Relaxed structures from a DFT study of interstitial H at the basal ⟨a⟩ edge dislocation in Co (P63/mmc)

They can include metastable forms and reference structures, such as a clean host or a free molecule. Learned potentials proposed many of the starting structures, and made any amorphous part.

The defect in the dipole's cell (Co744H, net moment 1234.4 μB), relaxed in RPBE with the first 496 atoms held:
745
Lattice="39.1538 0 0 0.0682 24.4975 2.1788 0 0 8.7151" pbc="T T T"
Co 9.427 5.296 0.511
Co 12.111 5.293 0.528
Co 4.012 5.225 0.642
Co 6.728 5.303 0.561
Co 14.832 5.261 0.603
Co 38.115 0.956 0.746
Co 1.569 1.085 0.725
Co 4.181 1.202 0.7
Co 14.694 1.227 0.691
Co 6.795 1.272 0.68
Co 9.428 1.291 0.673
Co 12.07 1.279 0.676
Co 25.227 4.828 0.71
Co 27.77 4.785 0.712
Co 30.311 4.782 0.713
Co 32.853 4.818 0.712
Co 22.678 4.904 0.705
Co 35.397 4.888 0.71
Co 20.113 5.01 0.694
Co 37.952 4.985 0.704
Co 1.378 5.101 0.686
Co 17.511 5.135 0.667
Co 32.924 0.762 0.779
Co 35.516 0.841 0.763
Co 5.88 9.446 0.857
Co 10.704 9.447 0.927
Co 8.297 9.457 0.914
Co 13.114 9.45 0.887
Co 8.098 3.301 1.234
Co 10.758 3.294 1.22
Co 2.815 3.167 1.345
Co 16.056 3.208 1.316
Co 5.452 3.277 1.287
Co 13.414 3.287 1.257
Co 29.032 2.748 1.447
Co 31.605 2.765 1.446
Co 34.178 2.823 1.438
Co 36.756 2.914 1.421
Co 0.197 3.033 1.391
Co 18.688 3.068 1.37
Co 26.546 6.84 1.409
Co 29.05 6.818 1.407
Co 31.555 6.834 1.409
Co 24.046 6.899 1.417
Co 34.058 6.886 1.416
Co 21.556 6.989 1.432
Co 36.555 6.968 1.428
Co 39.034 7.077 1.449
Co 31.516 10.929 1.363
Co 33.972 10.98 1.388
Co 36.426 11.074 1.426
Co 36.335 15.195 1.408
Co 19.091 7.109 1.463
Co 2.326 7.209 1.496
Co 16.668 7.256 1.538
Co 38.873 11.199 1.466
Co 2.159 11.333 1.507
Co 38.774 15.333 1.453
Co 2.073 15.455 1.482
Co 4.541 15.55 1.504
Co 7.018 15.61 1.521
Co 9.498 15.634 1.53
Co 11.977 15.621 1.527
Co 4.726 7.351 1.606
Co 4.603 11.448 1.552
Co 7.053 11.51 1.598
Co 9.497 11.519 1.625
Co 11.937 11.513 1.614
Co 14.385 11.471 1.573
Co 7.105 7.394 1.748
Co 14.284 7.38 1.679
Co 9.499 7.357 1.81
Co 11.901 7.366 1.789
Co 8.084 5.301 2.708
Co 10.768 5.293 2.689
Co 13.466 5.29 2.739
Co 33.857 17.119 2.71
Co 2.685 5.163 2.847
Co 16.184 5.202 2.819
Co 5.364 5.279 2.782
Co 29.059 8.865 2.824
Co 31.539 8.88 2.83
Co 34.017 8.931 2.846
Co 33.962 13.03 2.791
Co 36.408 13.135 2.837
Co 36.248 17.255 2.838
Co 36.815 0.895 2.934
Co 0.264 1.021 2.915
Co 2.875 1.147 2.892
Co 5.487 1.244 2.867
Co 16.001 1.18 2.883
Co 8.109 1.286 2.854
Co 10.75 1.288 2.852
Co 13.384 1.26 2.861
Co 26.499 4.802 2.89
Co 29.041 4.779 2.891
Co 31.582 4.795 2.891
Co 34.124 4.849 2.89
Co 23.953 4.862 2.887
Co 36.673 4.933 2.886
Co 0.084 5.042 2.875
Co 21.398 4.954 2.88
Co 18.818 5.07 2.862
Co 36.488 9.019 2.867
Co 38.945 9.135 2.894
Co 19.189 9.169 2.905
Co 2.234 9.27 2.934
Co 38.848 13.268 2.879
Co 2.138 13.397 2.919
Co 38.682 17.392 2.898
Co 2 17.507 2.923
Co 4.494 17.596 2.936
Co 6.996 17.656 2.944
Co 9.501 17.681 2.947
Co 12.005 17.668 2.946
Co 1.774 21.559 2.94
Co 4.356 21.657 2.92
Co 6.929 21.723 2.91
Co 12.077 21.736 2.91
Co 9.502 21.751 2.907
Co 31.626 0.739 2.966
Co 34.22 0.796 2.95
Co 16.754 9.315 2.956
Co 4.665 9.403 2.997
Co 14.325 9.43 3.032
Co 4.591 13.5 2.958
Co 14.402 13.522 2.971
Co 7.047 13.562 2.987
Co 9.499 13.581 2.998
Co 11.949 13.57 2.994
Co 35.703 21.3 3.024
Co 38.328 21.434 2.974
Co 9.501 9.449 3.107
Co 7.091 9.462 3.068
Co 11.908 9.45 3.091
Co 6.774 3.299 3.437
Co 9.428 3.297 3.399
Co 12.088 3.293 3.412
Co 1.503 3.099 3.549
Co 17.375 3.14 3.523
Co 4.133 3.23 3.496
Co 14.736 3.26 3.465
Co 30.29 10.92 3.536
Co 30.319 2.752 3.626
Co 32.892 2.789 3.622
Co 35.466 2.864 3.609
Co 38.051 2.971 3.586
Co 27.798 6.824 3.586
Co 30.302 6.821 3.586
Co 22.799 6.94 3.602
Co 25.295 6.865 3.591
Co 32.807 6.855 3.591
Co 35.308 6.923 3.6
Co 20.319 7.046 3.622
Co 37.798 7.02 3.615
Co 1.109 7.141 3.646
Co 32.744 10.949 3.552
Co 35.2 11.022 3.585
Co 37.65 11.134 3.625
Co 35.12 15.127 3.555
Co 37.553 15.265 3.612
Co 0.845 15.397 3.647
Co 3.142 19.59 3.646
Co 5.689 19.667 3.643
Co 8.231 19.712 3.642
Co 10.772 19.718 3.642
Co 13.314 19.685 3.644
Co 36.955 23.383 3.635
Co 0.411 23.512 3.613
Co 3.012 23.633 3.595
Co 5.606 23.722 3.579
Co 13.402 23.739 3.573
Co 8.2 23.768 3.565
Co 10.802 23.773 3.561
Co 17.873 7.18 3.671
Co 3.531 7.281 3.721
Co 0.939 11.266 3.665
Co 3.38 11.396 3.708
Co 15.61 11.429 3.727
Co 3.305 15.506 3.672
Co 5.779 15.585 3.692
Co 8.258 15.627 3.706
Co 10.738 15.632 3.709
Co 13.216 15.601 3.699
Co 34.491 19.244 3.732
Co 37.147 19.369 3.677
Co 0.583 19.487 3.654
Co 34.343 23.275 3.661
Co 15.473 7.331 3.782
Co 5.828 11.487 3.755
Co 8.277 11.519 3.794
Co 10.717 11.517 3.803
Co 13.16 11.499 3.775
Co 5.916 7.396 3.861
Co 13.095 7.382 3.925
Co 8.299 7.373 3.97
Co 10.701 7.354 3.988
Co 6.728 5.302 4.919
Co 9.427 5.296 4.868
Co 12.111 5.294 4.886
Co 32.736 12.999 4.946
Co 14.694 1.227 5.049
Co 6.795 1.272 5.037
Co 9.428 1.291 5.031
Co 12.07 1.279 5.034
Co 1.378 5.101 5.043
Co 17.511 5.135 5.024
Co 4.011 5.226 4.999
Co 14.831 5.261 4.96
Co 27.82 8.871 5.004
Co 30.299 8.868 5.004
Co 32.779 8.901 5.016
Co 35.254 8.971 5.035
Co 35.186 13.076 4.993
Co 37.628 13.2 5.037
Co 35.048 17.182 4.961
Co 32.924 0.762 5.137
Co 35.516 0.841 5.121
Co 38.115 0.956 5.104
Co 1.569 1.085 5.083
Co 4.181 1.202 5.058
Co 25.227 4.828 5.067
Co 27.77 4.785 5.07
Co 30.311 4.782 5.07
Co 32.853 4.818 5.07
Co 22.678 4.904 5.063
Co 35.397 4.888 5.068
Co 20.113 5.01 5.052
Co 37.952 4.985 5.061
Co 37.719 9.074 5.058
Co 1.014 9.201 5.09
Co 17.97 9.241 5.106
Co 3.45 9.34 5.14
Co 0.915 13.334 5.078
Co 3.363 13.453 5.117
Co 37.459 17.326 5.054
Co 0.76 17.452 5.092
Co 3.245 17.555 5.109
Co 5.744 17.63 5.119
Co 13.257 17.647 5.123
Co 8.248 17.673 5.125
Co 10.753 17.679 5.126
Co 0.477 21.499 5.134
Co 3.067 21.612 5.108
Co 5.642 21.695 5.093
Co 8.215 21.742 5.087
Co 10.789 21.749 5.087
Co 13.364 21.713 5.092
Co 5.88 9.446 5.214
Co 15.539 9.382 5.171
Co 13.114 9.45 5.245
Co 5.819 13.536 5.153
Co 8.274 13.576 5.174
Co 10.724 13.579 5.176
Co 13.175 13.552 5.164
Co 34.384 21.243 5.232
Co 37.018 21.367 5.176
Co 10.704 9.447 5.285
Co 8.297 9.457 5.272
Co 5.452 3.278 5.645
Co 8.099 3.301 5.591
Co 10.759 3.294 5.577
Co 13.414 3.287 5.615
Co 0.197 3.033 5.748
Co 18.688 3.068 5.727
Co 2.815 3.167 5.703
Co 16.056 3.208 5.674
Co 31.516 10.929 5.72
Co 33.972 10.98 5.746
Co 33.904 15.072 5.696
Co 6.902 23.75 5.75
Co 9.5 23.775 5.739
Co 12.103 23.761 5.744
Co 29.031 2.748 5.805
Co 31.605 2.765 5.803
Co 34.178 2.823 5.795
Co 36.756 2.914 5.778
Co 26.546 6.84 5.767
Co 29.05 6.818 5.765
Co 31.555 6.834 5.767
Co 24.046 6.899 5.774
Co 34.058 6.886 5.774
Co 21.556 6.989 5.789
Co 36.555 6.968 5.786
Co 19.091 7.109 5.82
Co 39.034 7.077 5.806
Co 36.426 11.074 5.784
Co 38.873 11.199 5.823
Co 36.335 15.195 5.766
Co 38.774 15.333 5.81
Co 2.073 15.455 5.839
Co 38.447 19.429 5.842
Co 1.865 19.542 5.828
Co 4.416 19.633 5.823
Co 6.96 19.694 5.821
Co 9.501 19.72 5.82
Co 12.043 19.706 5.822
Co 33.036 23.24 5.85
Co 35.649 23.324 5.827
Co 38.261 23.447 5.803
Co 1.712 23.575 5.783
Co 4.309 23.683 5.766
Co 14.7 23.706 5.76
Co 2.326 7.209 5.854
Co 16.668 7.256 5.895
Co 2.159 11.333 5.865
Co 4.603 11.448 5.91
Co 14.385 11.471 5.93
Co 4.541 15.55 5.861
Co 7.018 15.61 5.879
Co 9.498 15.634 5.888
Co 11.977 15.621 5.884
Co 35.831 19.305 5.878
Co 4.726 7.352 5.964
Co 14.284 7.38 6.036
Co 7.053 11.51 5.956
Co 9.497 11.519 5.982
Co 11.937 11.513 5.972
Co 7.105 7.393 6.106
Co 11.901 7.366 6.147
Co 9.498 7.357 6.167
Co 10.768 5.293 7.047
Co 5.364 5.28 7.14
Co 8.084 5.301 7.065
Co 13.467 5.29 7.097
Co 33.962 13.03 7.148
Co 33.857 17.12 7.067
Co 2.875 1.147 7.249
Co 5.487 1.244 7.225
Co 16.001 1.18 7.24
Co 8.109 1.286 7.211
Co 10.75 1.288 7.21
Co 13.385 1.26 7.218
Co 26.499 4.802 7.247
Co 29.041 4.779 7.249
Co 31.582 4.795 7.249
Co 34.124 4.849 7.248
Co 23.953 4.862 7.244
Co 36.673 4.933 7.244
Co 0.084 5.042 7.233
Co 21.398 4.954 7.237
Co 18.818 5.07 7.22
Co 2.685 5.163 7.205
Co 16.184 5.202 7.176
Co 29.059 8.865 7.181
Co 31.539 8.88 7.188
Co 34.017 8.931 7.204
Co 36.488 9.019 7.225
Co 36.408 13.135 7.194
Co 38.848 13.268 7.237
Co 36.248 17.255 7.195
Co 31.626 0.739 7.323
Co 34.22 0.796 7.308
Co 36.815 0.895 7.292
Co 0.264 1.021 7.273
Co 38.945 9.135 7.252
Co 19.189 9.169 7.262
Co 2.234 9.27 7.291
Co 16.754 9.314 7.314
Co 2.138 13.397 7.276
Co 4.591 13.5 7.315
Co 14.402 13.522 7.328
Co 7.047 13.562 7.345
Co 38.682 17.392 7.256
Co 2 17.507 7.28
Co 4.494 17.596 7.293
Co 6.996 17.656 7.302
Co 9.501 17.681 7.305
Co 12.005 17.668 7.304
Co 38.328 21.434 7.332
Co 1.774 21.558 7.298
Co 4.356 21.658 7.278
Co 6.929 21.723 7.268
Co 12.077 21.736 7.267
Co 9.502 21.751 7.265
Co 4.665 9.403 7.354
Co 14.325 9.43 7.389
Co 7.091 9.461 7.426
Co 11.908 9.45 7.449
Co 9.499 13.581 7.356
Co 11.949 13.57 7.351
Co 35.703 21.3 7.382
Co 9.501 9.449 7.464
Co 6.773 3.299 7.794
Co 9.428 3.296 7.756
Co 12.088 3.293 7.769
Co 14.736 3.26 7.823
Co 38.051 2.971 7.944
Co 1.503 3.099 7.906
Co 17.375 3.14 7.881
Co 4.133 3.23 7.853
Co 27.798 6.824 7.944
Co 30.302 6.821 7.944
Co 25.295 6.865 7.948
Co 32.807 6.855 7.948
Co 30.29 10.92 7.894
Co 32.744 10.949 7.909
Co 35.2 11.022 7.943
Co 35.12 15.127 7.912
Co 5.605 23.722 7.937
Co 13.402 23.739 7.93
Co 8.2 23.768 7.922
Co 10.802 23.773 7.919
Co 30.319 2.752 7.983
Co 32.892 2.789 7.979
Co 35.466 2.864 7.967
Co 22.799 6.94 7.959
Co 35.308 6.923 7.958
Co 20.319 7.046 7.98
Co 37.798 7.02 7.973
Co 1.109 7.141 8.003
Co 17.873 7.18 8.028
Co 37.65 11.134 7.982
Co 0.939 11.266 8.022
Co 37.553 15.265 7.969
Co 0.845 15.397 8.005
Co 3.305 15.506 8.03
Co 5.779 15.585 8.049
Co 37.147 19.368 8.035
Co 0.583 19.487 8.012
Co 3.142 19.59 8.003
Co 5.689 19.667 8
Co 8.231 19.712 7.999
Co 10.772 19.718 8
Co 13.314 19.685 8.001
Co 34.343 23.275 8.018
Co 36.955 23.383 7.993
Co 0.411 23.512 7.971
Co 3.012 23.633 7.953
Co 3.531 7.281 8.078
Co 15.473 7.33 8.139
Co 3.38 11.396 8.066
Co 15.61 11.429 8.085
Co 5.828 11.487 8.112
Co 13.16 11.5 8.132
Co 8.258 15.627 8.063
Co 10.738 15.632 8.067
Co 13.216 15.601 8.056
Co 34.491 19.245 8.09
Co 5.916 7.397 8.218
Co 8.276 11.519 8.152
Co 10.717 11.517 8.16
Co 8.298 7.372 8.327
Co 10.701 7.354 8.346
Co 13.095 7.382 8.282
Co 32.736 12.999 9.303
Co 35.186 13.076 9.35
Co 35.048 17.182 9.318
Co 27.82 8.871 9.362
Co 30.299 8.868 9.361
Co 32.779 8.901 9.373
Co 35.254 8.971 9.392
Co 37.719 9.074 9.416
Co 1.014 9.201 9.448
Co 37.628 13.2 9.395
Co 0.915 13.334 9.435
Co 37.459 17.326 9.411
Co 0.76 17.452 9.449
Co 5.642 21.695 9.45
Co 8.215 21.742 9.444
Co 10.789 21.749 9.444
Co 13.364 21.713 9.449
Co 17.97 9.241 9.464
Co 3.45 9.34 9.498
Co 15.539 9.382 9.529
Co 3.363 13.453 9.475
Co 5.819 13.536 9.511
Co 8.274 13.576 9.531
Co 10.724 13.579 9.534
Co 13.175 13.551 9.521
Co 3.245 17.555 9.466
Co 5.744 17.63 9.477
Co 13.257 17.647 9.48
Co 8.248 17.673 9.482
Co 10.753 17.679 9.484
Co 37.018 21.367 9.533
Co 0.477 21.499 9.492
Co 3.066 21.612 9.465
Co 34.384 21.243 9.589
Co 33.904 15.072 10.053
Co 1.712 23.575 10.14
Co 4.309 23.683 10.124
Co 6.902 23.75 10.108
Co 14.7 23.706 10.117
Co 9.5 23.776 10.097
Co 12.103 23.761 10.102
Co 35.831 19.305 10.236
Co 38.447 19.429 10.2
Co 1.865 19.542 10.185
Co 4.416 19.632 10.18
Co 6.96 19.694 10.178
Co 9.501 19.72 10.178
Co 12.043 19.706 10.179
Co 33.036 23.24 10.207
Co 35.649 23.324 10.184
Co 38.261 23.447 10.16
Co 19.921 0.992 0.739
Co 17.307 1.123 0.716
Co 27.723 0.729 0.789
Co 30.325 0.725 0.792
Co 25.124 0.775 0.774
Co 22.527 0.865 0.757
Co 24.25 15.072 1.35
Co 23.88 2.839 1.43
Co 26.457 2.773 1.442
Co 21.295 2.94 1.407
Co 26.616 10.932 1.368
Co 29.066 10.916 1.358
Co 24.161 10.994 1.396
Co 21.711 11.1 1.437
Co 21.821 15.23 1.42
Co 19.27 11.236 1.48
Co 16.832 11.372 1.525
Co 19.381 15.368 1.46
Co 16.926 15.485 1.489
Co 14.455 15.571 1.511
H 23.45 18.374 2.165
Co 29.093 17.142 2.549
Co 26.708 17.121 2.601
Co 31.484 17.118 2.583
Co 29.073 12.978 2.733
Co 31.513 12.982 2.748
Co 24.104 8.945 2.85
Co 26.58 8.884 2.832
Co 24.182 13.04 2.803
Co 26.633 12.98 2.755
Co 21.738 13.161 2.845
Co 24.357 17.045 2.765
Co 23.827 0.815 2.944
Co 21.226 0.925 2.927
Co 18.614 1.058 2.907
Co 21.638 9.042 2.873
Co 19.301 13.305 2.891
Co 16.856 13.43 2.932
Co 21.924 17.294 2.858
Co 19.48 17.427 2.901
Co 17.002 17.535 2.925
Co 14.507 17.616 2.939
Co 17.226 21.591 2.931
Co 14.649 21.68 2.916
Co 26.422 0.746 2.961
Co 29.024 0.722 2.972
Co 22.444 21.336 3.015
Co 19.82 21.472 2.96
Co 25.092 21.222 3.073
Co 27.745 21.201 3.126
Co 30.409 21.2 3.131
Co 33.062 21.208 3.084
Co 27.881 15.042 3.444
Co 30.284 15.045 3.438
Co 27.842 10.919 3.54
Co 25.472 15.034 3.505
Co 32.694 15.042 3.482
Co 25.169 2.801 3.616
Co 27.744 2.755 3.624
Co 22.589 2.885 3.598
Co 19.995 3.002 3.568
Co 22.934 11.042 3.595
Co 25.389 10.957 3.56
Co 20.489 11.165 3.637
Co 23.03 15.139 3.576
Co 20.606 15.309 3.619
Co 18.409 19.52 3.649
Co 15.856 19.616 3.645
Co 23.824 23.297 3.649
Co 21.205 23.415 3.623
Co 18.594 23.549 3.604
Co 15.995 23.663 3.588
Co 18.051 11.306 3.68
Co 18.156 15.43 3.654
Co 15.692 15.532 3.679
Co 23.644 19.267 3.734
Co 20.983 19.407 3.671
Co 26.443 23.226 3.672
Co 29.082 23.206 3.679
Co 31.724 23.218 3.676
Co 26.378 19.206 3.807
Co 29.072 19.203 3.846
Co 31.765 19.197 3.813
Co 27.891 17.131 4.742
Co 30.288 17.136 4.734
Co 25.514 17.113 4.85
Co 32.671 17.102 4.815
Co 27.852 12.978 4.919
Co 30.291 12.978 4.914
Co 25.341 8.91 5.019
Co 22.869 8.989 5.04
Co 25.405 13.003 4.961
Co 22.96 13.096 5.007
Co 20.521 13.235 5.046
Co 23.126 17.199 4.994
Co 27.722 0.729 5.147
Co 30.325 0.725 5.149
Co 25.125 0.774 5.131
Co 22.528 0.867 5.114
Co 19.92 0.992 5.095
Co 17.306 1.123 5.073
Co 20.412 9.102 5.066
Co 18.079 13.37 5.09
Co 15.63 13.481 5.132
Co 20.708 17.362 5.062
Co 18.244 17.483 5.093
Co 15.756 17.579 5.112
Co 18.521 21.533 5.122
Co 15.936 21.639 5.101
Co 23.766 21.261 5.219
Co 21.129 21.403 5.164
Co 26.416 21.203 5.284
Co 29.076 21.2 5.316
Co 31.738 21.198 5.291
Co 26.675 15.036 5.647
Co 29.081 15.047 5.613
Co 31.486 15.038 5.634
Co 26.616 10.932 5.726
Co 29.066 10.917 5.715
Co 24.252 15.09 5.717
Co 23.881 2.839 5.787
Co 26.456 2.773 5.8
Co 21.295 2.941 5.764
Co 24.161 10.994 5.755
Co 21.71 11.101 5.795
Co 19.27 11.236 5.837
Co 21.82 15.225 5.781
Co 19.382 15.368 5.817
Co 16.926 15.485 5.846
Co 19.694 19.462 5.832
Co 17.131 19.571 5.825
Co 14.585 19.654 5.823
Co 25.13 23.252 5.841
Co 22.516 23.351 5.813
Co 19.899 23.484 5.79
Co 17.294 23.61 5.774
Co 16.831 11.372 5.882
Co 14.456 15.571 5.868
Co 25.003 19.219 5.941
Co 22.305 19.333 5.861
Co 27.759 23.211 5.856
Co 30.405 23.208 5.857
Co 27.726 19.199 6.016
Co 30.415 19.201 6.017
Co 33.128 19.205 5.953
Co 29.088 17.142 6.906
Co 31.482 17.117 6.94
Co 26.698 17.109 6.961
Co 26.631 12.983 7.114
Co 29.072 12.978 7.09
Co 31.513 12.982 7.105
Co 24.321 17.147 7.102
Co 24.103 8.944 7.208
Co 26.58 8.885 7.19
Co 21.638 9.042 7.231
Co 24.179 13.046 7.161
Co 21.739 13.165 7.206
Co 19.301 13.304 7.247
Co 21.92 17.292 7.213
Co 26.423 0.747 7.319
Co 29.024 0.722 7.329
Co 23.827 0.814 7.301
Co 21.224 0.926 7.284
Co 18.613 1.06 7.263
Co 16.856 13.43 7.29
Co 19.478 17.425 7.26
Co 17.002 17.534 7.283
Co 14.507 17.616 7.296
Co 19.817 21.474 7.316
Co 17.225 21.591 7.288
Co 14.649 21.68 7.273
Co 25.09 21.222 7.43
Co 33.062 21.208 7.442
Co 22.442 21.334 7.367
Co 27.741 21.197 7.487
Co 30.409 21.199 7.489
Co 27.879 15.042 7.804
Co 30.283 15.045 7.795
Co 32.693 15.042 7.84
Co 19.994 3.003 7.926
Co 27.841 10.92 7.897
Co 25.388 10.957 7.915
Co 25.465 15.043 7.853
Co 23.036 15.164 7.931
Co 15.995 23.664 7.945
Co 25.169 2.801 7.974
Co 27.743 2.755 7.982
Co 22.59 2.885 7.956
Co 22.935 11.041 7.952
Co 20.49 11.166 7.994
Co 18.051 11.305 8.038
Co 20.602 15.3 7.979
Co 18.155 15.429 8.012
Co 15.692 15.532 8.037
Co 20.981 19.405 8.014
Co 18.408 19.52 8.006
Co 15.856 19.615 8.002
Co 26.442 23.224 8.03
Co 29.081 23.205 8.036
Co 31.723 23.218 8.034
Co 23.822 23.296 8.007
Co 21.205 23.421 7.977
Co 18.594 23.55 7.961
Co 23.626 19.282 8.059
Co 26.36 19.191 8.164
Co 29.07 19.203 8.204
Co 31.765 19.197 8.17
Co 27.893 17.134 9.101
Co 30.289 17.136 9.091
Co 25.519 17.077 9.198
Co 32.672 17.101 9.172
Co 25.409 13.003 9.314
Co 27.854 12.977 9.276
Co 30.292 12.978 9.272
Co 23.134 17.218 9.338
Co 25.341 8.909 9.376
Co 22.869 8.989 9.397
Co 20.411 9.102 9.423
Co 22.956 13.094 9.36
Co 20.519 13.234 9.405
Co 18.079 13.37 9.447
Co 20.704 17.359 9.418
Co 15.63 13.481 9.489
Co 18.243 17.484 9.452
Co 15.756 17.579 9.469
Co 21.115 21.424 9.511
Co 18.517 21.537 9.479
Co 15.935 21.639 9.458
Co 26.411 21.197 9.64
Co 31.739 21.198 9.649
Co 23.77 21.273 9.573
Co 29.076 21.202 9.674
Co 26.676 15.034 10.006
Co 29.081 15.048 9.97
Co 31.486 15.039 9.991
Co 19.895 23.49 10.15
Co 17.293 23.611 10.132
Co 22.233 19.389 10.186
Co 19.686 19.466 10.191
Co 17.128 19.571 10.182
Co 14.584 19.654 10.18
Co 27.758 23.21 10.212
Co 30.405 23.208 10.215
Co 25.132 23.255 10.199
Co 22.513 23.353 10.171
Co 25.019 19.209 10.293
Co 33.128 19.204 10.311
Co 27.723 19.202 10.369
Co 30.416 19.202 10.374
